Relaxed structures from a DFT study of interstitial N at the I2 stacking fault on (0001) in Ti (P63/mmc)

They can include metastable forms and reference structures, such as a clean host or a free molecule. Learned potentials proposed many of the starting structures, and made any amorphous part.

A guest at one site (NTi120), relaxed in r2SCAN:
121
Lattice="8.8077 -5.0851 0 0 10.1703 0 -1.468 -0.8475 23.2781" pbc="T T T"
Ti 5.873 -3.39 2.275
Ti 1.468 -0.849 2.285
Ti 4.404 -0.848 2.269
Ti 7.34 -0.85 2.265
Ti 0 1.695 2.285
Ti 2.936 1.694 2.275
Ti 5.871 1.695 2.274
Ti 1.469 4.237 2.269
Ti 4.404 4.236 2.274
Ti 7.341 4.238 2.259
Ti 0.001 6.78 2.275
Ti 2.935 6.78 2.265
Ti 4.401 -2.551 4.578
Ti 7.332 -2.535 4.599
Ti -0.013 -0.008 4.6
Ti 2.945 -0.001 4.601
Ti 5.882 -0.001 4.578
Ti 1.472 2.55 4.601
Ti 4.407 2.544 4.598
Ti 7.338 2.541 4.577
Ti -0.008 5.086 4.578
Ti 2.94 5.093 4.578
Ti 5.87 5.083 4.577
Ti 1.471 7.616 4.599
Ti 5.872 -3.401 6.915
Ti 4.437 -0.867 6.889
Ti 1.468 -0.829 6.924
Ti 7.348 -0.844 6.918
Ti 0.017 1.685 6.924
Ti 2.92 1.685 6.926
Ti 5.872 1.684 6.915
Ti 4.395 4.242 6.915
Ti 7.307 4.218 6.892
Ti 1.469 4.275 6.889
Ti -0.009 6.785 6.915
Ti 2.944 6.785 6.918
N 1.468 0.847 8.11
Ti 4.401 -2.529 9.267
Ti 7.276 -2.508 9.297
Ti -0.007 -0.005 9.303
Ti 2.942 -0.006 9.303
Ti 5.858 -0.005 9.268
Ti 1.467 2.55 9.303
Ti 4.467 2.578 9.297
Ti 7.342 2.555 9.269
Ti 0.011 5.075 9.267
Ti 2.925 5.075 9.268
Ti 5.884 5.08 9.269
Ti 1.466 7.554 9.297
Ti 7.348 -4.23 11.606
Ti 2.927 -1.694 11.606
Ti 5.861 -1.689 11.641
Ti 7.341 0.848 11.596
Ti 4.399 0.855 11.605
Ti -0.002 3.381 11.606
Ti 2.941 3.381 11.605
Ti 5.883 3.396 11.641
Ti 1.469 5.919 11.641
Ti 4.405 5.933 11.596
Ti 0.011 8.477 11.606
Ti 1.47 0.848 11.752
Ti 5.867 -3.417 13.959
Ti 1.469 -0.896 13.974
Ti 4.372 -0.828 13.958
Ti 7.361 -0.828 13.959
Ti -0.041 1.72 13.974
Ti 2.981 1.72 13.974
Ti 5.88 1.668 13.959
Ti 1.469 4.2 13.958
Ti 4.385 4.258 13.959
Ti 7.374 4.256 13.958
Ti -0.025 6.788 13.959
Ti 2.964 6.788 13.959
Ti 7.336 -4.239 16.3
Ti 2.941 -1.699 16.3
Ti 5.874 -1.695 16.262
Ti 1.469 0.848 16.279
Ti 4.41 0.846 16.3
Ti 7.341 0.847 16.301
Ti 0 3.395 16.3
Ti 2.939 3.395 16.3
Ti 5.873 3.39 16.261
Ti 1.469 5.933 16.262
Ti 4.405 5.933 16.301
Ti -0.003 8.472 16.3
Ti 5.872 -3.373 18.6
Ti 4.419 -0.856 18.597
Ti 7.325 -0.856 18.599
Ti 1.469 -0.831 18.599
Ti 0.015 1.686 18.599
Ti 2.922 1.686 18.599
Ti 5.874 1.713 18.599
Ti 4.421 4.229 18.599
Ti 7.327 4.229 18.598
Ti 1.469 4.254 18.597
Ti 0.016 6.771 18.6
Ti 2.922 6.77 18.599
Ti 7.341 -4.238 20.915
Ti 2.935 -1.694 20.912
Ti 5.872 -1.696 20.929
Ti 1.468 0.847 20.933
Ti 4.404 0.848 20.913
Ti 7.341 0.847 20.914
Ti 0.001 3.388 20.912
Ti 2.937 3.389 20.913
Ti 5.874 3.391 20.928
Ti 1.468 5.932 20.929
Ti 4.405 5.933 20.914
Ti 0.001 8.475 20.915
Ti 2.945 -3.386 23.23
Ti 5.874 -3.401 23.235
Ti 1.467 -0.857 23.237
Ti -1.457 -0.842 23.237
Ti 4.396 -0.843 23.229
Ti -0.008 1.698 23.237
Ti 2.943 1.698 23.235
Ti 5.872 1.685 23.23
Ti -1.459 4.243 23.23
Ti 1.468 4.228 23.229
Ti 4.396 4.241 23.23
Ti -0.008 6.787 23.235

A guest at one site (NTi120), relaxed in r2SCAN:
121
Lattice="8.8077 -5.0851 0 0 10.1703 0 -1.468 -0.8475 23.2781" pbc="T T T"
Ti 5.877 -3.393 2.268
Ti 1.472 -0.853 2.271
Ti 7.337 -0.851 2.289
Ti 4.406 -0.845 2.271
Ti -0.002 1.699 2.271
Ti 2.931 1.691 2.28
Ti 5.88 1.691 2.272
Ti 1.472 4.236 2.271
Ti 4.406 4.245 2.272
Ti 7.336 4.234 2.288
Ti 0.001 6.785 2.268
Ti 2.932 6.777 2.289
Ti 7.335 -2.557 4.589
Ti 4.419 -2.541 4.584
Ti 0.015 0.007 4.585
Ti 2.936 -0.027 4.587
Ti 5.858 0.007 4.59
Ti 7.346 2.529 4.589
Ti 1.446 2.554 4.587
Ti 4.426 2.554 4.581
Ti 0.01 5.096 4.584
Ti 2.937 5.068 4.59
Ti 5.864 5.095 4.589
Ti 1.454 7.629 4.589
Ti 2.938 1.695 6.829
Ti 5.87 -3.389 6.934
Ti 4.411 -0.851 6.927
Ti 7.357 -0.856 6.909
Ti 1.459 -0.847 6.928
Ti -0.003 1.685 6.928
Ti 5.874 1.69 6.927
Ti 1.469 4.243 6.927
Ti 4.401 4.24 6.927
Ti 7.329 4.23 6.909
Ti 0.001 6.776 6.934
Ti 2.939 6.797 6.909
Ti -0.062 -0.037 9.241
Ti 2.936 -0.003 9.247
Ti 5.935 -0.036 9.237
Ti 1.467 2.542 9.247
Ti 4.407 2.543 9.247
Ti 2.937 5.156 9.237
Ti 4.393 -2.528 9.262
Ti 7.359 -2.542 9.26
Ti 7.321 2.542 9.259
Ti 0.009 5.067 9.262
Ti 5.864 5.067 9.259
Ti 1.479 7.642 9.26
N 2.937 1.694 10.438
Ti 7.36 -4.239 11.616
Ti 2.937 -1.767 11.638
Ti 5.865 -1.678 11.613
Ti 1.467 0.846 11.628
Ti 4.407 0.846 11.629
Ti 7.323 0.846 11.615
Ti -0.061 3.425 11.638
Ti 2.938 3.391 11.629
Ti 5.936 3.426 11.634
Ti 1.481 5.917 11.613
Ti 4.395 5.917 11.615
Ti 0.01 8.492 11.616
Ti 5.873 -3.388 13.941
Ti 1.473 -0.851 13.948
Ti 4.404 -0.855 13.948
Ti 0 1.699 13.948
Ti 5.877 1.704 13.947
Ti 1.463 4.24 13.948
Ti 4.415 4.236 13.947
Ti 0.004 6.778 13.941
Ti 7.324 -0.841 13.967
Ti 2.935 1.693 14.046
Ti 7.353 4.244 13.966
Ti 2.935 6.762 13.967
Ti 7.336 -4.225 16.286
Ti 2.937 -1.679 16.285
Ti 5.864 -1.707 16.291
Ti 1.448 0.835 16.294
Ti 4.428 0.834 16.289
Ti 7.346 0.86 16.286
Ti 0.016 3.381 16.285
Ti 2.938 3.416 16.289
Ti 5.859 3.381 16.29
Ti 1.455 5.93 16.291
Ti 4.419 5.93 16.286
Ti 0.01 8.464 16.286
Ti 5.873 -3.396 18.607
Ti 1.468 -0.856 18.604
Ti 4.401 -0.848 18.604
Ti 7.345 -0.845 18.586
Ti -0.006 1.697 18.604
Ti 2.942 1.698 18.595
Ti 5.876 1.69 18.604
Ti 1.468 4.234 18.604
Ti 4.402 4.242 18.604
Ti 7.346 4.24 18.587
Ti -0.003 6.782 18.607
Ti 2.941 6.782 18.586
Ti 7.34 -4.247 20.923
Ti 2.937 -1.704 20.922
Ti 5.881 -1.691 20.914
Ti 7.341 0.837 20.922
Ti 1.476 0.851 20.913
Ti 4.397 0.851 20.923
Ti -0.006 3.394 20.922
Ti 2.937 3.381 20.923
Ti 5.88 3.394 20.913
Ti 1.477 5.937 20.914
Ti 4.397 5.937 20.922
Ti -0.007 8.479 20.923
Ti 5.872 -3.381 23.231
Ti 4.412 -0.853 23.231
Ti 7.333 -0.853 23.239
Ti 1.469 -0.84 23.23
Ti 0.008 1.69 23.23
Ti 2.929 1.69 23.241
Ti 5.873 1.704 23.23
Ti 1.469 4.246 23.231
Ti 4.413 4.233 23.23
Ti 7.334 4.233 23.24
Ti 0.009 6.774 23.231
Ti 2.929 6.775 23.239

A guest at one site (NTi120), relaxed in r2SCAN:
121
Lattice="8.8077 -5.0851 0 0 10.1703 0 -1.468 -0.8475 23.2781" pbc="T T T"
Ti 5.868 -3.393 2.268
Ti 1.468 -0.861 2.275
Ti 4.415 -0.854 2.283
Ti 7.341 -0.843 2.269
Ti -0.012 1.701 2.275
Ti 2.948 1.702 2.276
Ti 5.875 1.692 2.268
Ti 1.468 4.25 2.283
Ti 4.403 4.241 2.268
Ti 7.329 4.231 2.283
Ti -0.005 6.778 2.268
Ti 2.941 6.779 2.269
Ti 4.4 -2.545 4.59
Ti 7.315 -2.53 4.561
Ti 0.014 0.008 4.572
Ti 2.921 0.007 4.573
Ti 5.871 0.004 4.59
Ti 1.467 2.525 4.573
Ti 7.343 2.54 4.59
Ti 4.427 2.556 4.561
Ti -0.004 5.082 4.59
Ti 2.939 5.082 4.59
Ti 5.871 5.089 4.59
Ti 1.467 7.6 4.561
N 1.467 0.847 5.766
Ti 5.872 -3.393 6.942
Ti 7.34 -0.848 6.942
Ti 5.871 1.693 6.942
Ti 4.401 4.238 6.942
Ti -0.002 6.781 6.942
Ti 2.936 6.781 6.942
Ti 4.429 -0.863 6.968
Ti 1.467 -0.834 6.954
Ti 0.012 1.688 6.954
Ti 2.922 1.687 6.954
Ti 7.313 4.222 6.968
Ti 1.468 4.266 6.968
Ti 4.405 -2.548 9.282
Ti 7.331 -2.539 9.275
Ti -0.005 -0.003 9.273
Ti 2.94 -0.003 9.274
Ti 5.876 -0.001 9.283
Ti 1.467 2.547 9.274
Ti 4.411 2.547 9.274
Ti 7.336 2.538 9.283
Ti -0.004 5.089 9.282
Ti 2.938 5.089 9.283
Ti 5.866 5.084 9.283
Ti 1.467 7.618 9.275
Ti 7.34 -4.237 11.628
Ti 2.938 -1.696 11.629
Ti 5.874 -1.694 11.628
Ti 1.469 0.848 11.62
Ti 4.407 0.849 11.628
Ti 7.342 0.848 11.633
Ti 0 3.392 11.629
Ti 2.939 3.392 11.628
Ti 5.873 3.39 11.629
Ti 1.47 5.934 11.628
Ti 4.405 5.934 11.633
Ti 0.001 8.474 11.628
Ti 5.875 -3.389 13.962
Ti 1.47 -0.846 13.958
Ti 4.406 -0.847 13.96
Ti 7.342 -0.847 13.962
Ti 0.003 1.696 13.958
Ti 2.937 1.696 13.958
Ti 5.873 1.696 13.962
Ti 1.47 4.239 13.96
Ti 4.405 4.238 13.962
Ti 7.341 4.238 13.96
Ti 0.002 6.782 13.962
Ti 2.937 6.782 13.962
Ti 7.342 -4.237 16.288
Ti 2.937 -1.694 16.288
Ti 5.873 -1.694 16.288
Ti 1.47 0.848 16.287
Ti 4.405 0.848 16.288
Ti 7.341 0.848 16.288
Ti 0.002 3.39 16.288
Ti 2.937 3.39 16.288
Ti 5.874 3.391 16.288
Ti 1.47 5.933 16.288
Ti 4.405 5.934 16.288
Ti 0.002 8.477 16.288
Ti 5.874 -3.39 18.596
Ti 1.469 -0.847 18.598
Ti 4.405 -0.847 18.597
Ti 7.342 -0.847 18.597
Ti 0.002 1.695 18.598
Ti 2.936 1.695 18.596
Ti 5.873 1.696 18.597
Ti 1.469 4.238 18.597
Ti 4.405 4.238 18.597
Ti 7.342 4.239 18.598
Ti 0.001 6.782 18.596
Ti 2.937 6.782 18.597
Ti 7.342 -4.238 20.92
Ti 2.935 -1.694 20.92
Ti 5.872 -1.695 20.914
Ti 1.467 0.847 20.919
Ti 4.406 0.848 20.914
Ti 7.34 0.848 20.914
Ti 0.001 3.389 20.92
Ti 2.937 3.391 20.914
Ti 5.873 3.391 20.919
Ti 1.469 5.932 20.914
Ti 4.404 5.933 20.914
Ti 0.001 8.477 20.92
Ti 5.87 -3.389 23.221
Ti 1.47 -0.848 23.233
Ti 4.404 -0.848 23.228
Ti 7.34 -0.848 23.227
Ti 0.001 1.697 23.233
Ti 2.938 1.696 23.22
Ti 5.873 1.696 23.228
Ti 1.468 4.237 23.228
Ti 4.405 4.238 23.228
Ti 7.339 4.237 23.232
Ti 0.001 6.778 23.221
Ti 2.936 6.781 23.227

A guest at one site (NTi120), relaxed in r2SCAN:
121
Lattice="8.8077 -5.0851 0 0 10.1703 0 -1.468 -0.8475 23.2781" pbc="T T T"
Ti 5.869 -3.391 2.295
Ti 1.467 -0.86 2.288
Ti 4.415 -0.852 2.282
Ti 7.341 -0.843 2.296
Ti -0.013 1.704 2.288
Ti 2.948 1.704 2.288
Ti 5.873 1.694 2.296
Ti 4.402 4.243 2.296
Ti 7.328 4.233 2.282
Ti 1.467 4.253 2.282
Ti -0.004 6.781 2.295
Ti 2.939 6.782 2.296
Ti 4.403 -2.54 4.606
Ti 7.337 -2.54 4.612
Ti -0.002 0.001 4.602
Ti 2.937 0 4.601
Ti 5.87 0.002 4.605
Ti 1.467 2.546 4.601
Ti 4.405 2.545 4.613
Ti 7.339 2.545 4.605
Ti -0.001 5.086 4.606
Ti 2.935 5.086 4.605
Ti 5.871 5.087 4.605
Ti 1.467 7.627 4.612
Ti 5.87 -3.389 6.933
Ti 1.467 -0.845 6.929
Ti 4.402 -0.845 6.928
Ti 7.338 -0.846 6.933
Ti 0 1.696 6.929
Ti 2.933 1.696 6.928
Ti 5.871 1.696 6.933
Ti 1.467 4.238 6.928
Ti 4.403 4.24 6.933
Ti 7.339 4.239 6.929
Ti -0.002 6.781 6.933
Ti 2.935 6.781 6.933
Ti 4.403 -2.541 9.265
Ti 7.339 -2.542 9.266
Ti 0 0.002 9.266
Ti 2.934 0.002 9.265
Ti 5.871 0.001 9.265
Ti 1.467 2.543 9.265
Ti 4.403 2.544 9.265
Ti 7.339 2.544 9.265
Ti -0.001 5.086 9.265
Ti 2.935 5.087 9.265
Ti 5.871 5.087 9.265
Ti 1.467 7.63 9.266
Ti 7.341 -4.236 11.611
Ti 2.936 -1.692 11.609
Ti 5.873 -1.693 11.611
Ti 1.468 0.85 11.609
Ti 4.405 0.85 11.61
Ti 7.34 0.85 11.61
Ti 0.001 3.392 11.609
Ti 2.936 3.393 11.61
Ti 5.873 3.393 11.61
Ti 1.468 5.935 11.611
Ti 4.404 5.935 11.61
Ti 0 8.479 11.611
Ti 5.874 -3.388 13.947
Ti 1.468 -0.844 13.947
Ti 4.405 -0.844 13.943
Ti 7.341 -0.844 13.942
Ti 0.001 1.697 13.947
Ti 2.936 1.697 13.947
Ti 5.873 1.697 13.942
Ti 1.469 4.24 13.943
Ti 4.404 4.241 13.942
Ti 7.342 4.241 13.948
Ti 0.001 6.784 13.947
Ti 2.938 6.782 13.942
Ti 7.339 -4.234 16.275
Ti 2.939 -1.694 16.263
Ti 5.873 -1.693 16.27
Ti 4.404 0.85 16.27
Ti 1.47 0.851 16.274
Ti 7.341 0.851 16.27
Ti 0.001 3.395 16.263
Ti 2.936 3.392 16.27
Ti 5.87 3.391 16.263
Ti 1.468 5.936 16.27
Ti 4.405 5.935 16.27
Ti 0.001 8.476 16.275
Ti 5.861 -3.381 18.594
Ti 1.481 -0.852 18.587
Ti 4.407 -0.842 18.58
Ti 7.337 -0.845 18.58
Ti 0.001 1.712 18.587
Ti 2.948 1.704 18.593
Ti 5.873 1.694 18.58
Ti 1.472 4.24 18.58
Ti 4.402 4.243 18.58
Ti 7.327 4.232 18.588
Ti 0 6.769 18.594
Ti 2.935 6.779 18.58
Ti 7.354 -4.243 20.889
Ti 2.957 -1.705 20.882
Ti 5.874 -1.692 20.911
Ti 1.454 0.841 20.889
Ti 4.404 0.847 20.911
Ti 7.338 0.851 20.911
Ti 0 3.416 20.882
Ti 2.934 3.393 20.911
Ti 5.851 3.38 20.882
Ti 1.47 5.936 20.911
Ti 4.404 5.932 20.911
Ti 0 8.494 20.889
N 0 0.002 22.077
Ti 4.404 -0.843 23.243
Ti 7.337 -0.847 23.242
Ti 5.873 1.696 23.243
Ti 1.47 4.238 23.243
Ti 4.404 4.242 23.243
Ti 2.934 6.781 23.242
Ti 5.851 -3.376 23.272
Ti -1.454 -0.837 23.265
Ti 1.453 -0.838 23.265
Ti -0.001 1.68 23.265
Ti 2.956 1.709 23.272
Ti 0 6.758 23.272
